Relaxed point defects in SrCaGa4O8 (P21/c)

Each is one defect in a periodic cell, named by the atoms that it adds and removes. Nearby atoms may have rearranged, and its site needn't be the most stable one. Unless it was free, the lattice is the bulk crystal's, which may come from another functional.

One interstitial O atom (Ca8Ga32O65Sr8, charge -2), loosely relaxed in r2SCAN:
113
Lattice="8.1509 -8.8885 0.4949 -8.1509 -8.8885 -0.4949 7.8795 0 -10.1745" pbc="T T T"
O 5.772 -14.146 -9.805
O 3.868 -10.221 -9.808
O 6.192 -8.289 -9.847
O 5.865 -5.331 -9.829
O 6.69 -11.186 -9.545
O 11.912 -9.323 -9.545
O 7.003 -2.107 -9.365
Ga 2.121 -9.751 -9.349
O 14.353 -8.302 -9.336
O 4.522 -2.812 -9.189
Ga 5.524 -9.852 -9.091
Ca 7.861 -15.868 -8.892
Ga 10.183 -9.6 -8.872
Ca 7.75 -6.754 -8.897
Ga 6.589 -12.854 -8.782
Sr 4.131 -6.896 -8.797
Ga 6.197 -3.737 -8.818
Ga 9.897 -12.775 -8.669
Ga 13.546 -9.968 -8.657
Ga 9.652 -3.907 -8.68
O 8.233 -13.558 -8.353
O 1.851 -8.153 -8.429
O 1.62 -11.148 -8.28
Sr 12.255 -6.963 -8.302
O 7.992 -4.538 -8.264
O 2.67 -13.859 -8.195
O 2.764 -5.006 -8.128
O 9.764 -11.085 -7.868
O 9.849 -8.032 -7.925
O 4.937 -9.375 -7.4
O 6.252 -15.624 -7.177
O 5.862 -12.59 -7.069
O 6.16 -6.77 -7.142
O -0.426 -9.263 -6.955
O 13.059 -9.312 -6.924
Ga -2.057 -8.415 -6.852
O 5.833 -3.718 -6.904
Ca -0.247 -11.58 -6.82
Sr 3.663 -2.441 -6.782
Sr 3.609 -11.322 -6.727
Ga 1.201 -8.45 -6.683
Ga 2.196 -14.316 -6.465
O 7.666 -9.255 -6.506
Ga 2.221 -5.451 -6.423
Ga 6.051 -8.42 -6.287
Ga 5.625 -14.213 -6.179
Ga 9.27 -8.4 -6.196
Ca 8.018 -11.476 -6.15
Ga 5.604 -5.349 -6.111
O 1.019 -6.755 -5.978
O 3.882 -14.759 -5.829
O 1.547 -12.737 -5.692
O 3.861 -5.861 -5.695
O 1.561 -3.859 -5.695
O 2.203 -9.572 -5.618
O 9.184 -6.737 -5.414
O 10.168 -9.663 -5.185
O -2.413 -8.234 -5.046
O -1.247 -11.146 -4.651
O 6.351 -13.982 -4.485
O 5.69 -8.249 -4.502
O 4.02 -11.978 -4.383
O 6.339 -5.147 -4.411
O 4.023 -2.992 -4.293
O 6.848 -11.102 -4.139
Ga 2.278 -12.501 -4.005
Ga -1.463 -9.431 -4.028
Ca -0.055 -6.346 -3.969
Ga 2.291 -3.598 -4.015
Ga 1.803 -9.439 -3.832
Ga 5.671 -12.428 -3.688
Ga 5.69 -3.549 -3.699
O 0.154 -8.64 -3.612
Sr 4.291 -15.404 -3.436
Ga 9.877 -9.451 -3.388
Ga 6.62 -9.411 -3.426
Ca 8.089 -6.344 -3.405
O -5.27 -8.447 -3.348
Sr 4.289 -6.508 -3.322
O 2.056 -14.108 -3.089
O 8.26 -8.638 -3.072
O 2.036 -5.2 -3.105
O 1.697 -11.098 -2.965
O 1.645 -2.202 -2.995
O 2.913 -8.476 -2.742
O -1.751 -6.654 -2.376
O -2.165 -9.672 -2.28
O 5.092 -12.955 -2.003
Sr -4.417 -10.959 -1.957
O 5.126 -4.038 -1.986
O -0.284 -13.087 -1.785
O 6.431 -6.708 -1.811
O -0.297 -4.135 -1.833
O 5.913 -9.665 -1.712
Ga -5.777 -7.939 -1.636
Ga -1.868 -5.022 -1.453
Ga -1.893 -13.955 -1.449
Ga 1.354 -13.821 -1.37
Ca -0.067 -10.786 -1.391
Ga -2.38 -8.063 -1.372
Ga 1.334 -4.895 -1.393
Ca -0.048 -1.851 -1.276
Sr 3.773 -10.992 -1.242
Ga 2.37 -7.888 -1.058
O -4.103 -7.414 -1.049
O -6.442 -9.491 -0.874
Ga 5.61 -8.056 -0.773
O 1.199 -15.507 -0.666
O 4.003 -7.036 -0.712
O 1.119 -6.572 -0.681
O 1.528 -9.43 -0.375
O 2.2 -12.601 -0.307
O 2.147 -3.663 -0.297

One interstitial O atom (Ca8Ga32O65Sr8, charge -1, atomic moments summing to 0.9 μB), loosely relaxed in r2SCAN:
113
Lattice="8.1509 -8.8885 0.4949 -8.1509 -8.8885 -0.4949 7.8795 0 -10.1745" pbc="T T T"
O 5.763 -14.146 -9.806
O 3.861 -10.223 -9.799
O 6.199 -8.286 -9.849
O 5.838 -5.299 -9.83
O 6.688 -11.182 -9.541
O 11.973 -9.69 -9.506
Ga 2.114 -9.751 -9.353
O 6.971 -2.151 -9.405
O 14.355 -8.306 -9.319
Ga 5.52 -9.848 -9.091
O 4.471 -2.817 -9.021
Ca 7.881 -15.852 -8.877
Ga 10.192 -9.671 -8.873
Ca 7.774 -6.798 -8.885
Ga 6.578 -12.85 -8.783
Sr 4.124 -6.908 -8.791
Ga 6.319 -3.799 -8.806
Ga 9.885 -12.788 -8.674
Ga 9.69 -3.906 -8.684
Ga 13.643 -9.94 -8.573
O 8.221 -13.562 -8.363
O 1.846 -8.144 -8.446
O 1.603 -11.149 -8.285
Sr 12.271 -6.949 -8.284
O 8.035 -4.57 -8.272
O 2.697 -13.858 -8.198
O 2.76 -5.012 -8.135
O 9.927 -8.082 -7.946
O 9.75 -11.116 -7.84
O 4.944 -9.36 -7.398
O 6.248 -15.606 -7.177
O 6.162 -6.749 -7.154
O 5.858 -12.578 -7.068
O -0.432 -9.251 -6.994
O 5.814 -3.707 -6.957
O 13.074 -9.293 -6.9
Ca -0.228 -11.559 -6.774
Ga -2.043 -8.381 -6.829
Sr 3.611 -11.307 -6.721
Ga 1.196 -8.439 -6.706
Sr 3.63 -2.382 -6.68
Ga 2.198 -14.307 -6.473
O 7.687 -9.236 -6.533
Ga 2.215 -5.44 -6.426
Ga 6.068 -8.403 -6.297
Ga 5.621 -14.198 -6.177
Ca 7.997 -11.483 -6.171
Ga 9.298 -8.396 -6.215
Ga 5.591 -5.336 -6.121
O 1.015 -6.75 -5.987
O 3.878 -14.734 -5.816
O 1.547 -12.731 -5.703
O 3.856 -5.843 -5.69
O 1.552 -3.853 -5.689
O 2.172 -9.58 -5.643
O 9.171 -6.724 -5.459
O 10.197 -9.62 -5.17
O -2.41 -8.208 -5.035
O -1.277 -11.126 -4.663
O 6.343 -13.968 -4.484
O 5.711 -8.225 -4.511
O 6.34 -5.116 -4.434
O 4.001 -11.918 -4.332
O 4.006 -2.986 -4.262
O 6.845 -11.095 -4.161
Ga 2.258 -12.494 -4.014
Ga -1.484 -9.419 -4.013
Ca -0.072 -6.338 -3.982
Ga 2.272 -3.602 -4.004
Ga 1.763 -9.43 -3.867
Ga 5.669 -12.415 -3.693
Ga 5.678 -3.54 -3.686
O 0.132 -8.623 -3.606
Ga 6.638 -9.405 -3.453
Sr 4.281 -15.393 -3.425
Ga 9.884 -9.434 -3.378
Ca 8.083 -6.335 -3.432
O -5.263 -8.446 -3.331
Sr 4.283 -6.514 -3.332
O 2.049 -14.097 -3.095
O 8.265 -8.619 -3.074
O 2.035 -5.208 -3.098
O 1.638 -11.087 -3
O 1.628 -2.194 -3
O 2.884 -8.469 -2.777
O -1.758 -6.65 -2.37
O -2.176 -9.671 -2.271
O 5.092 -12.939 -2.003
Sr -4.423 -10.956 -1.956
O 5.124 -4.042 -1.978
O -0.271 -13.073 -1.773
O 6.402 -6.687 -1.814
O -0.299 -4.138 -1.824
O 5.945 -9.674 -1.731
Ga -5.784 -7.937 -1.625
Ga -1.876 -5.018 -1.464
Ga -1.875 -13.93 -1.441
Ga 1.371 -13.81 -1.365
Sr 3.721 -10.946 -1.436
Ca -0.085 -10.777 -1.387
Ga -2.393 -8.06 -1.368
Ga 1.328 -4.9 -1.389
Ca -0.042 -1.858 -1.323
Ga 2.325 -7.908 -1.095
O -4.111 -7.409 -1.035
O -6.459 -9.494 -0.874
Ga 5.685 -8.075 -0.793
O 1.192 -15.497 -0.668
O 1.125 -6.578 -0.673
O 3.997 -7.259 -0.591
O 1.565 -9.461 -0.378
O 2.239 -12.588 -0.309
O 2.156 -3.674 -0.303

One interstitial Sr atom (Ca8Ga32O64Sr9, charge +2), loosely relaxed in r2SCAN:
113
Lattice="8.1509 -8.8885 0.4949 -8.1509 -8.8885 -0.4949 7.8795 0 -10.1745" pbc="T T T"
Sr 4.094 -3.881 -10.083
O 5.487 -14.02 -9.873
O 3.902 -10.126 -9.75
O 6.25 -8.299 -9.783
O 6.027 -5.305 -9.838
O 6.54 -2.394 -9.677
O 6.704 -11.209 -9.428
O 14.359 -8.295 -9.361
O 11.967 -10.381 -9.274
Ga 2.147 -9.734 -9.299
Ga 5.565 -9.854 -9.005
Ga 10.22 -9.753 -8.891
Ca 7.952 -6.967 -8.862
Ca 7.897 -15.983 -8.743
Ga 6.361 -12.886 -8.739
Ga 9.494 -12.789 -8.651
Ga 6.804 -3.965 -8.745
Ga 13.661 -9.846 -8.625
Sr 4.184 -7.083 -8.556
Ga 9.972 -3.909 -8.636
O 1.924 -8.12 -8.398
O 7.984 -13.689 -8.323
O 1.618 -11.152 -8.272
Sr 12.256 -6.887 -8.298
O 2.712 -4.884 -8.289
O 8.359 -4.723 -8.263
O 2.922 -13.765 -8.036
O 10.021 -8.158 -7.959
O 9.613 -11.138 -7.824
O 5.009 -9.324 -7.305
O 6.09 -15.555 -7.152
O -0.468 -9.07 -7.24
O 6.333 -6.712 -7.172
O 5.76 -3.712 -7.229
O 5.788 -12.552 -6.983
O 13.083 -9.312 -6.961
Ga -2.119 -8.345 -6.827
Ga 1.157 -8.347 -6.711
Sr 3.58 -2.289 -6.708
Sr 3.638 -11.264 -6.566
Ca -0.021 -11.297 -6.548
O 7.786 -9.243 -6.453
Ga 2.252 -5.36 -6.518
Ga 2.232 -14.254 -6.382
Ga 6.204 -8.344 -6.284
Ga 9.401 -8.395 -6.197
Ga 5.653 -5.277 -6.223
Ga 5.563 -14.166 -6.069
Ca 7.885 -11.506 -6.129
O 1.041 -6.652 -6.039
O 3.92 -5.948 -5.987
O 1.903 -9.679 -5.681
O 1.564 -3.82 -5.723
O 1.569 -12.683 -5.619
O 3.841 -14.559 -5.547
O 9.201 -6.704 -5.504
O 10.369 -9.496 -5.091
O -2.519 -8.196 -5.055
O -1.323 -10.988 -4.67
O 5.869 -8.11 -4.498
O 6.356 -5.017 -4.54
O 4.034 -3.087 -4.489
O 6.329 -13.908 -4.381
O 3.968 -11.791 -4.054
O 6.851 -11.085 -4.09
Ga -1.567 -9.306 -3.951
Ca 0.006 -6.228 -4.009
Ga 2.309 -3.562 -4.034
Ga 2.219 -12.482 -3.908
Ga 1.617 -9.399 -3.887
Ga 5.681 -3.462 -3.756
O 0.06 -8.487 -3.686
Ga 5.664 -12.378 -3.556
Ga 6.722 -9.366 -3.471
Sr 4.29 -6.475 -3.508
Ca 8.025 -6.348 -3.529
Sr 4.272 -15.391 -3.321
Ga 9.986 -9.362 -3.31
O -5.196 -8.444 -3.163
O 2.143 -5.185 -3.135
O 1.995 -14.091 -3.02
O 1.509 -11.032 -2.995
O 8.335 -8.614 -2.98
O 1.734 -2.162 -2.994
O 2.823 -8.414 -2.878
O -1.707 -6.667 -2.359
O -2.185 -9.587 -2.203
O 5.089 -3.945 -2.072
Sr -4.383 -10.87 -1.902
O 6.333 -6.568 -1.867
O -0.091 -4.107 -1.866
O 5.23 -12.837 -1.764
O 5.972 -9.608 -1.766
O -0.341 -13.006 -1.68
Sr 3.657 -10.578 -1.726
Ga -1.972 -13.819 -1.47
Ga -5.771 -7.882 -1.488
Ga -1.58 -5.059 -1.503
Ga 1.532 -4.869 -1.394
Ca -0.035 -1.797 -1.427
Ga 1.251 -13.83 -1.33
Ca -0.14 -10.747 -1.311
Ga -2.406 -7.995 -1.261
Ga 2.305 -7.886 -1.159
Ga 5.768 -7.994 -0.87
O -4.097 -7.257 -0.899
O -6.494 -9.464 -0.786
O 1.182 -6.534 -0.692
O 1.156 -15.481 -0.547
O 3.996 -7.56 -0.499
O 1.635 -9.465 -0.401
O 2.129 -12.569 -0.266
O 2.372 -3.713 -0.257

One interstitial Ca atom (Ca9Ga32O64Sr8, charge +2), loosely relaxed in r2SCAN:
113
Lattice="8.1509 -8.8885 0.4949 -8.1509 -8.8885 -0.4949 7.8795 0 -10.1745" pbc="T T T"
O 5.543 -14.051 -9.854
O 6.237 -8.307 -9.796
O 5.82 -5.248 -9.826
Ca 12.246 -12.718 -9.654
O 3.885 -10.191 -9.741
O 6.508 -2.423 -9.682
O 6.702 -11.205 -9.435
O 14.358 -8.325 -9.361
O 11.961 -10.471 -9.256
Ga 2.137 -9.753 -9.309
Ga 5.544 -9.862 -9.012
Ga 10.235 -9.773 -8.886
Ca 7.893 -15.988 -8.763
Ca 7.992 -7.056 -8.845
Ga 6.412 -12.888 -8.74
Ga 9.56 -12.786 -8.654
Ga 6.753 -3.995 -8.749
Ga 9.937 -3.929 -8.667
Ga 13.647 -9.87 -8.63
Sr 4.193 -7.038 -8.602
O 1.927 -8.128 -8.422
O 8.33 -4.797 -8.429
O 8.045 -13.691 -8.347
O 1.568 -11.176 -8.298
Sr 12.264 -6.874 -8.288
O 2.823 -4.808 -8.293
O 2.883 -13.774 -8.05
O 10.052 -8.178 -7.954
O 9.6 -11.141 -7.82
O 4.991 -9.322 -7.316
O 6.109 -15.554 -7.151
O -0.459 -9.07 -7.237
O 6.345 -6.715 -7.183
O 5.92 -3.674 -7.117
O 5.817 -12.562 -6.988
O 13.08 -9.32 -6.967
Ga -2.111 -8.349 -6.841
Ga 1.174 -8.349 -6.727
Sr 3.607 -2.326 -6.706
Ca -0.069 -11.317 -6.575
Sr 3.625 -11.282 -6.597
O 7.775 -9.233 -6.506
Ga 2.287 -5.353 -6.538
Ga 2.222 -14.268 -6.389
Ga 6.187 -8.35 -6.295
Ga 9.4 -8.417 -6.201
Ga 5.704 -5.286 -6.204
Ga 5.568 -14.168 -6.068
Ca 7.907 -11.492 -6.123
O 1.075 -6.647 -6.058
O 3.953 -5.917 -5.984
O 1.922 -9.674 -5.689
O 1.582 -3.829 -5.731
O 3.84 -14.584 -5.579
O 1.547 -12.698 -5.633
O 9.2 -6.726 -5.506
O 10.331 -9.559 -5.107
O -2.524 -8.216 -5.069
O -1.31 -11.01 -4.66
O 5.852 -8.131 -4.508
O 6.361 -5.05 -4.499
O 6.303 -13.924 -4.362
O 4.035 -3.081 -4.446
O 3.95 -11.809 -4.074
O 6.835 -11.102 -4.09
Ga -1.567 -9.323 -3.966
Ca -0.003 -6.235 -4.012
Ga 2.305 -3.584 -4.03
Ga 2.195 -12.487 -3.922
Ga 1.618 -9.405 -3.898
O 0.057 -8.494 -3.695
Ga 5.691 -3.479 -3.741
Ga 5.638 -12.386 -3.549
Ga 6.707 -9.38 -3.473
Sr 4.29 -6.484 -3.509
Ca 8.044 -6.368 -3.511
Sr 4.253 -15.418 -3.343
Ga 9.965 -9.404 -3.323
O -5.217 -8.473 -3.192
O 2.12 -5.204 -3.131
O 1.988 -14.101 -3.035
O 1.499 -11.037 -2.999
O 8.325 -8.631 -3
O 1.699 -2.194 -2.995
O 2.825 -8.429 -2.878
O -1.737 -6.662 -2.349
O -2.19 -9.603 -2.22
O 5.127 -3.948 -2.045
Sr -4.393 -10.897 -1.912
O 6.334 -6.581 -1.856
O 5.963 -9.622 -1.769
O -0.131 -4.146 -1.815
O 5.19 -12.802 -1.736
Sr 3.651 -10.603 -1.727
O -0.301 -13.006 -1.623
Ga -1.934 -13.831 -1.454
Ga -5.794 -7.925 -1.512
Ga -1.654 -5.058 -1.479
Ga 1.503 -4.906 -1.384
Ca -0.062 -1.834 -1.42
Ga 1.292 -13.849 -1.321
Ca -0.166 -10.737 -1.326
Ga -2.423 -8.018 -1.278
Ga 2.31 -7.918 -1.157
Ga 5.768 -8.011 -0.867
O -4.122 -7.321 -0.922
O -6.51 -9.5 -0.799
O 1.171 -6.582 -0.698
O 1.145 -15.512 -0.575
O 3.994 -7.618 -0.466
O 1.635 -9.495 -0.392
O 2.249 -12.636 -0.264
O 2.392 -3.755 -0.281

One interstitial Ga atom (Ca8Ga33O64Sr8, charge +3), loosely relaxed in r2SCAN:
113
Lattice="8.1509 -8.8885 0.4949 -8.1509 -8.8885 -0.4949 7.8795 0 -10.1745" pbc="T T T"
O 5.593 -13.961 -9.858
O 5.874 -5.241 -9.815
O 6.552 -8.493 -9.734
O 3.772 -10.561 -9.638
O 6.794 -2.22 -9.506
O 6.742 -11.073 -9.4
Ga 2.106 -9.712 -9.295
O 14.321 -8.247 -9.33
O 12.104 -10.635 -9.064
Ga 5.297 -9.798 -9.119
Ga 10.707 -9.483 -8.967
Ga 8.028 -9.791 -8.867
Ca 7.986 -15.898 -8.8
Ga 9.691 -12.65 -8.796
Ca 7.904 -6.648 -8.792
Ga 6.529 -3.862 -8.763
Ga 6.497 -12.852 -8.73
Sr 4.056 -6.672 -8.71
Ga 9.793 -3.792 -8.667
Ga 13.737 -9.834 -8.527
O 8.146 -13.57 -8.41
O 1.913 -8.085 -8.414
O 2.753 -13.746 -8.161
O 1.515 -11.072 -8.229
O 2.722 -4.626 -8.19
O 8.158 -4.515 -8.179
O 9.436 -10.882 -8.08
Sr 12.346 -6.762 -8.141
O 10.102 -8.067 -7.939
O 4.858 -9.22 -7.438
O 6.275 -15.54 -7.16
O 6.219 -6.621 -7.217
O -0.406 -9.166 -7.061
O 7.703 -9.12 -7.062
O 5.755 -3.601 -7.082
O 5.851 -12.516 -7.023
O 13.089 -9.232 -6.893
Ga -2.016 -8.319 -6.801
Sr 3.565 -2.334 -6.801
Ca -0.199 -11.481 -6.691
Sr 3.587 -11.244 -6.699
Ga 1.219 -8.356 -6.684
Ga 2.192 -14.265 -6.467
Ga 2.151 -5.311 -6.533
Ga 6.075 -8.291 -6.441
Ga 9.342 -8.358 -6.276
Ga 5.562 -5.219 -6.203
Ga 5.619 -14.151 -6.139
O 0.99 -6.635 -6.051
Ca 7.983 -11.464 -6.023
O 3.834 -5.895 -6.019
O 3.878 -14.76 -5.851
O 1.545 -12.713 -5.674
O 1.54 -3.78 -5.684
O 2.198 -9.478 -5.607
O 9.114 -6.7 -5.548
O 9.948 -9.662 -5.158
O -2.403 -8.201 -5.015
O -1.218 -11.095 -4.58
O 5.916 -8.179 -4.632
O 6.341 -13.914 -4.457
O 6.23 -5.073 -4.488
O 4.02 -3.005 -4.455
O 4.014 -11.866 -4.303
O 6.859 -11.042 -4.124
Ga 2.294 -12.497 -4.007
Ga -1.448 -9.366 -3.977
Ca -0.06 -6.244 -3.993
Ga 2.305 -3.538 -4.009
Ga 1.744 -9.407 -3.849
Ga 5.67 -12.369 -3.659
Sr 4.159 -6.613 -3.671
Ga 5.647 -3.47 -3.726
O 0.157 -8.524 -3.61
Sr 4.309 -15.381 -3.458
Ca 7.978 -6.263 -3.497
Ga 6.668 -9.354 -3.424
Ga 9.868 -9.345 -3.318
O -5.207 -8.418 -3.263
O 2.109 -14.115 -3.118
O 2.108 -5.167 -3.116
O 1.634 -11.074 -3.018
O 1.691 -2.134 -2.991
O 8.256 -8.526 -2.947
O 2.863 -8.482 -2.678
O -1.766 -6.653 -2.293
O -2.036 -9.699 -2.203
O -0.32 -13.432 -1.99
O 5.097 -12.932 -1.973
O 5.16 -3.835 -1.98
Sr -4.413 -10.852 -1.912
O -0.258 -4.156 -1.904
O 5.905 -9.698 -1.752
O 5.865 -6.697 -1.813
Ca -0.166 -11.128 -1.645
Ga -2.036 -13.934 -1.497
Sr 3.727 -10.991 -1.456
Ga -5.63 -7.966 -1.515
Ga -1.834 -4.98 -1.461
Ga 1.386 -13.904 -1.418
Ga 1.384 -4.851 -1.421
Ga -2.172 -8.106 -1.278
Ca 0.009 -1.871 -1.341
Ga 2.161 -7.957 -1.076
O -6.466 -9.466 -0.811
Ga 5.562 -8.168 -0.777
O -3.929 -7.878 -0.701
O 1.203 -6.505 -0.614
O 1.515 -15.44 -0.457
O 1.934 -12.433 -0.44
O 2.116 -3.597 -0.308
O 1.369 -9.454 -0.141
O 3.765 -8.152 -0.075

One interstitial Ga atom (Ca8Ga33O64Sr8, charge +1), loosely relaxed in r2SCAN:
113
Lattice="8.1509 -8.8885 0.4949 -8.1509 -8.8885 -0.4949 7.8795 0 -10.1745" pbc="T T T"
O 5.71 -14.131 -9.878
O 5.525 -5.144 -9.949
O 6.202 -8.269 -9.744
O 3.831 -10.212 -9.626
O 6.683 -2.293 -9.584
O 6.648 -11.219 -9.537
O 14.368 -8.304 -9.359
Ga 2.05 -9.768 -9.298
O 11.99 -10.382 -9.249
Ga 5.546 -9.869 -9.025
Ga 10.281 -9.753 -8.851
Ga 6.518 -3.96 -8.85
Ca 7.883 -15.875 -8.808
Ga 6.474 -12.88 -8.777
Ca 8.038 -7.101 -8.838
Ga 9.65 -12.743 -8.716
Ga 9.743 -3.954 -8.712
Ga 13.656 -9.857 -8.619
O 8.12 -4.814 -8.62
O 1.841 -8.155 -8.401
Sr 4.178 -7.183 -8.39
O 1.451 -11.203 -8.322
O 2.738 -4.971 -8.334
O 8.095 -13.591 -8.236
Sr 12.286 -6.86 -8.25
O 2.707 -13.83 -8.135
O 10.096 -8.152 -7.91
O 9.681 -11.138 -7.784
O 5.067 -9.371 -7.291
O 6.198 -15.606 -7.171
O 6.365 -6.741 -7.158
O 5.757 -12.578 -7.076
O -0.463 -9.185 -7.076
O 5.885 -3.705 -7.113
O 13.096 -9.322 -6.931
Ga -2.09 -8.375 -6.807
Sr 3.63 -2.374 -6.77
Sr 3.57 -11.29 -6.746
Ga 1.146 -8.392 -6.674
Ca -0.2 -11.431 -6.614
O 7.843 -9.257 -6.554
Ga 2.233 -5.387 -6.551
Ga 2.195 -14.306 -6.419
Ga 6.266 -8.39 -6.272
Ga 5.597 -14.192 -6.165
Ca 7.942 -11.54 -6.203
Ga 9.449 -8.432 -6.172
Ga 5.681 -5.312 -6.201
O 1.043 -6.679 -6.025
O 3.926 -5.973 -6.017
O 3.868 -14.736 -5.772
O 1.521 -12.729 -5.681
O 2.075 -9.612 -5.665
O 1.589 -3.839 -5.742
O 9.19 -6.756 -5.452
O 10.384 -9.564 -5.073
O -2.455 -8.204 -5.023
O -1.324 -11.046 -4.615
O 6.36 -13.922 -4.496
O 5.923 -8.118 -4.497
O 6.346 -5.068 -4.501
O 4.048 -3.175 -4.502
O 3.984 -11.871 -4.344
O 6.881 -11.055 -4.183
Ga 2.25 -12.477 -4.003
Ca -0.027 -6.281 -4.013
Ga 2.311 -3.588 -4.039
Ga 1.73 -9.418 -3.874
Ga -1.514 -9.347 -3.932
Ga 5.663 -12.352 -3.758
O 0.128 -8.544 -3.675
Ga 5.675 -3.515 -3.704
Sr 4.262 -6.508 -3.527
Ca 8.023 -6.346 -3.459
Sr 4.286 -15.37 -3.439
Ga 6.717 -9.386 -3.434
Ga 9.997 -9.393 -3.296
O -5.179 -8.416 -3.187
O 2.078 -14.077 -3.074
O 2.059 -5.205 -3.142
O 1.617 -11.06 -3.01
O 1.769 -2.187 -2.976
O 8.346 -8.657 -2.924
O 2.902 -8.455 -2.822
O -1.758 -6.618 -2.338
O -2.165 -9.581 -2.181
O -0.358 -13.142 -2.005
O 5.184 -12.85 -2.025
O 5.036 -4.007 -2.033
O 6.266 -6.663 -1.895
Sr -4.371 -10.904 -1.835
O 5.944 -9.672 -1.752
O -0.168 -4.086 -1.778
Ga -1.732 -4.938 -1.556
Ga -1.955 -13.904 -1.512
Sr 3.694 -10.887 -1.479
Ga -5.799 -7.89 -1.53
Ga 1.272 -13.78 -1.407
Ga 1.449 -4.907 -1.389
Ca -0.039 -1.791 -1.385
Ca -0.023 -10.865 -1.319
Ga -2.366 -7.984 -1.257
Ga 2.333 -7.932 -1.132
O -6.484 -9.468 -0.82
Ga 5.709 -8.059 -0.847
O -4.117 -7.326 -0.816
O 1.159 -6.594 -0.726
O 1.153 -15.451 -0.623
Ga -4.292 -5.189 -0.498
O 3.983 -7.537 -0.415
O 1.704 -12.305 -0.343
O 1.602 -9.438 -0.318
O 2.33 -3.735 -0.296

One interstitial Ga atom (Ca8Ga33O64Sr8, charge +2, atomic moments summing to 0.7 μB), loosely relaxed in r2SCAN:
113
Lattice="8.1509 -8.8885 0.4949 -8.1509 -8.8885 -0.4949 7.8795 0 -10.1745" pbc="T T T"
Ga 3.543 -5.225 -10.405
O 5.564 -14.037 -9.871
O 5.424 -5.016 -9.943
O 6.182 -8.247 -9.739
O 3.85 -10.126 -9.622
O 6.734 -2.236 -9.556
O 6.716 -11.165 -9.513
O 14.365 -8.25 -9.352
O 12.027 -10.404 -9.252
Ga 2.041 -9.786 -9.294
Ga 5.573 -9.867 -9
Ga 10.325 -9.763 -8.885
Ca 7.893 -15.918 -8.78
Ga 6.446 -12.846 -8.813
Ca 8.045 -7.08 -8.828
Ga 6.517 -3.902 -8.842
Ga 9.629 -12.759 -8.67
O 8.09 -4.811 -8.653
Ga 9.726 -3.968 -8.736
Ga 13.675 -9.818 -8.622
O 1.824 -8.181 -8.388
O 2.758 -5.076 -8.448
O 8.074 -13.603 -8.338
O 1.466 -11.223 -8.326
Sr 4.161 -7.3 -8.305
Sr 12.272 -6.854 -8.283
O 2.685 -13.842 -8.162
O 10.091 -8.179 -7.953
O 9.681 -11.152 -7.826
O 5.101 -9.384 -7.253
O 6.193 -15.581 -7.186
O 6.367 -6.759 -7.153
O 5.772 -12.562 -7.086
O -0.496 -9.175 -7.091
O 5.883 -3.69 -7.104
O 13.078 -9.278 -6.943
Ga -2.111 -8.341 -6.814
Sr 3.653 -2.343 -6.774
Sr 3.564 -11.311 -6.737
Ga 1.116 -8.41 -6.673
Ca -0.19 -11.409 -6.603
Ga 2.26 -5.423 -6.561
O 7.872 -9.284 -6.519
Ga 2.183 -14.297 -6.445
Ga 5.582 -14.178 -6.178
Ca 7.908 -11.553 -6.2
Ga 6.311 -8.392 -6.241
Ga 9.485 -8.448 -6.196
Ga 5.691 -5.311 -6.219
O 1.051 -6.697 -6.023
O 3.937 -5.988 -6.024
O 3.853 -14.713 -5.781
O 1.616 -3.851 -5.815
O 1.506 -12.729 -5.694
O 1.994 -9.664 -5.658
O 9.179 -6.76 -5.535
O 10.454 -9.526 -5.079
O -2.417 -8.132 -5.018
O -1.334 -11.015 -4.602
O 6.344 -13.913 -4.506
O 6.002 -8.071 -4.463
O 6.352 -5.054 -4.518
O 4.032 -3.188 -4.524
O 3.942 -11.876 -4.338
O 6.848 -11.062 -4.191
Ga 2.294 -3.617 -4.072
Ga 2.207 -12.489 -4.004
Ca -0.078 -6.323 -4.004
Ga 1.703 -9.45 -3.858
Ga -1.563 -9.32 -3.92
Ga 5.63 -12.359 -3.763
Ga 5.665 -3.497 -3.749
Ca 7.99 -6.446 -3.59
Sr 4.245 -15.348 -3.451
O 0.101 -8.6 -3.531
Sr 4.273 -6.493 -3.497
Ga 6.76 -9.4 -3.433
Ga 10.046 -9.411 -3.303
O -5.14 -8.445 -3.16
O 2.032 -5.222 -3.164
O 1.938 -14.115 -3.126
O 1.595 -11.092 -2.968
O 1.771 -2.21 -3.007
O 8.394 -8.678 -2.945
O 2.911 -8.478 -2.86
O -1.811 -6.602 -2.323
O -2.25 -9.54 -2.173
O 5.102 -12.852 -2.045
O 5.112 -3.955 -2.048
O 6.36 -6.574 -1.868
Sr -4.394 -10.932 -1.837
O -0.219 -4.119 -1.784
O 5.999 -9.628 -1.746
O -0.305 -12.938 -1.57
Ga -1.818 -4.916 -1.561
Ga -1.923 -13.828 -1.473
Sr 3.757 -10.82 -1.529
Ga -5.826 -7.91 -1.53
Ga 1.252 -13.852 -1.424
Ca -0.145 -10.651 -1.401
Ga 1.406 -4.939 -1.407
Ca -0.018 -1.825 -1.396
Ga 2.352 -7.954 -1.162
Ga -2.437 -7.947 -1.233
Ga 5.772 -8.001 -0.863
O -6.472 -9.5 -0.822
O -4.189 -7.195 -0.764
O 1.167 -6.636 -0.733
O 1.109 -15.499 -0.625
O 4.015 -7.537 -0.483
O 1.665 -9.521 -0.376
O 2.394 -12.813 -0.275
O 2.291 -3.752 -0.326
